Relaxed structures: Fm-3m Pd(111) on P-3m1 La2O2Se(0001)

9 cells of Pd(111) on 4 of La2O2Se(0001), with [01-1] along [11-20]; the film is strained by −1.4% and −1.4% in the plane and +1.6% along its normal. The learned potential PET-MAD placed the film on the substrate, for up to three pairs of terminations. DFT then relaxed up to 6 Å on each side of the interface, with the rest of the substrate held and the rest of the film rigid, and the same atoms of each slab alone.

The interface (La24O24Pd54Se12), relaxed in r2SCAN+rVV10:
114
Lattice="8.148 0 0 -4.074 7.0564 0 0 0 46.08" pbc="T T F"
O -0.002 2.351 6.504
O 4.072 2.351 6.504
O -2.039 5.879 6.504
O 2.035 5.879 6.504
La 2.034 1.176 7.049
La 6.108 1.176 7.049
La -0.003 4.704 7.049
La 4.071 4.704 7.049
Se -0.001 0.003 9.129
Se 4.073 0.003 9.129
Se -2.038 3.531 9.129
Se 2.036 3.531 9.129
La 0 2.352 11.202
La 4.074 2.352 11.202
La -2.037 5.88 11.202
La 2.037 5.88 11.202
O 2.037 1.176 11.833
O 6.111 1.176 11.833
O 0 4.704 11.833
O 4.074 4.704 11.833
O 0 2.352 13.603
O 4.074 2.352 13.603
O -2.037 5.88 13.603
O 2.037 5.88 13.603
La 2.037 1.176 14.233
La 6.111 1.176 14.233
La 0 4.704 14.233
La 4.074 4.704 14.233
Se 0 0 16.294
Se 4.074 0 16.294
Se -2.037 3.528 16.294
Se 2.037 3.528 16.294
La 0 2.352 18.355
La 4.074 2.352 18.355
La -2.037 5.88 18.355
La 2.037 5.88 18.355
O 2.037 1.176 18.985
O 6.111 1.176 18.985
O 0 4.704 18.985
O 4.074 4.704 18.985
O 0 2.352 20.755
O 4.074 2.352 20.755
O -2.037 5.88 20.755
O 2.037 5.88 20.755
La 2.037 1.178 21.379
La 6.11 1.179 21.387
La -0.005 4.703 21.389
La 4.075 4.704 21.387
Se 0.029 0.018 23.416
Se 4.05 0.023 23.439
Se 2.044 3.497 23.438
Se 6.094 3.519 23.476
La 2.06 5.895 25.357
La 0 2.374 25.526
La -2.022 5.871 25.527
La 4.035 2.33 25.598
O 1.942 1.122 26.041
O 6.122 1.141 26.025
O 4.044 4.729 26.016
O 0.099 4.763 26.058
Pd 0.976 0.563 28.122
Pd 6.348 0.559 28.055
Pd 0.858 5.194 28.081
Pd 3.668 5.207 28.053
Pd 3.658 0.529 28.292
Pd 2.28 2.895 28.284
Pd -0.464 2.892 28.365
Pd 4.999 2.885 28.365
Pd -1.802 5.226 28.373
Pd 2.263 6.012 30.263
Pd -0.448 1.288 30.489
Pd -3.187 6.032 30.489
Pd 2.269 1.313 30.557
Pd 5.005 1.3 30.568
Pd -1.801 3.668 30.64
Pd 0.915 3.682 30.567
Pd 3.623 3.686 30.554
Pd -0.426 6.012 30.578
Pd 3.618 6.795 32.742
Pd 0.905 2.094 32.81
Pd 3.626 2.102 32.822
Pd 6.349 2.089 32.824
Pd -0.44 4.455 32.84
Pd 2.271 4.468 32.783
Pd 4.977 4.462 32.815
Pd -1.812 6.801 32.808
Pd 0.931 6.793 32.789
Pd 0.876 0.551 35.075
Pd 3.592 0.551 35.075
Pd 6.308 0.551 35.075
Pd -0.482 2.903 35.075
Pd 2.234 2.903 35.075
Pd 4.95 2.903 35.075
Pd -1.84 5.255 35.075
Pd 0.876 5.255 35.075
Pd 3.592 5.255 35.075
Pd -0.478 1.334 37.336
Pd 2.238 1.334 37.336
Pd 4.954 1.334 37.336
Pd -1.836 3.686 37.336
Pd 0.88 3.686 37.336
Pd 3.596 3.686 37.336
Pd -3.194 6.038 37.336
Pd -0.478 6.038 37.336
Pd 2.238 6.038 37.336
Pd 0.878 2.121 39.627
Pd 3.594 2.121 39.627
Pd 6.31 2.121 39.627
Pd -0.48 4.473 39.627
Pd 2.236 4.473 39.627
Pd 4.952 4.473 39.627
Pd -1.838 6.825 39.627
Pd 0.878 6.825 39.627
Pd 3.594 6.825 39.627

The strained slab of Fm-3m Pd(111) alone (Pd54), relaxed in r2SCAN+rVV10:
54
Lattice="8.148 0 0 -4.074 7.0564 0 0 0 25.6" pbc="T T F"
Pd 0.915 0.534 7.12
Pd 3.631 0.535 7.121
Pd 6.348 0.535 7.12
Pd -0.443 2.887 7.12
Pd 2.274 2.886 7.121
Pd 4.99 2.887 7.121
Pd -1.799 5.239 7.12
Pd 0.916 5.239 7.12
Pd 3.632 5.239 7.12
Pd -0.449 1.316 9.411
Pd 2.268 1.316 9.411
Pd 4.983 1.316 9.41
Pd -1.806 3.668 9.411
Pd 0.909 3.668 9.41
Pd 3.626 3.668 9.41
Pd -3.164 6.019 9.41
Pd -0.449 6.02 9.41
Pd 2.268 6.02 9.41
Pd 0.907 2.099 11.67
Pd 3.623 2.1 11.67
Pd 6.339 2.099 11.67
Pd -0.451 4.452 11.67
Pd 2.265 4.451 11.669
Pd 4.981 4.451 11.67
Pd -1.81 6.803 11.669
Pd 0.906 6.804 11.669
Pd 3.623 6.803 11.669
Pd 0.908 0.532 13.929
Pd 3.624 0.532 13.929
Pd 6.34 0.532 13.929
Pd -0.45 2.885 13.929
Pd 2.266 2.885 13.929
Pd 4.982 2.885 13.929
Pd -1.808 5.237 13.929
Pd 0.908 5.237 13.929
Pd 3.624 5.237 13.929
Pd -0.447 1.316 16.19
Pd 2.269 1.316 16.19
Pd 4.986 1.316 16.19
Pd -1.805 3.668 16.19
Pd 0.911 3.668 16.19
Pd 3.627 3.668 16.19
Pd -3.163 6.02 16.19
Pd -0.447 6.02 16.19
Pd 2.269 6.02 16.19
Pd 0.91 2.103 18.48
Pd 3.626 2.103 18.48
Pd 6.342 2.103 18.48
Pd -0.448 4.455 18.48
Pd 2.268 4.455 18.48
Pd 4.984 4.455 18.48
Pd -1.806 6.807 18.48
Pd 0.91 6.807 18.48
Pd 3.626 6.807 18.48
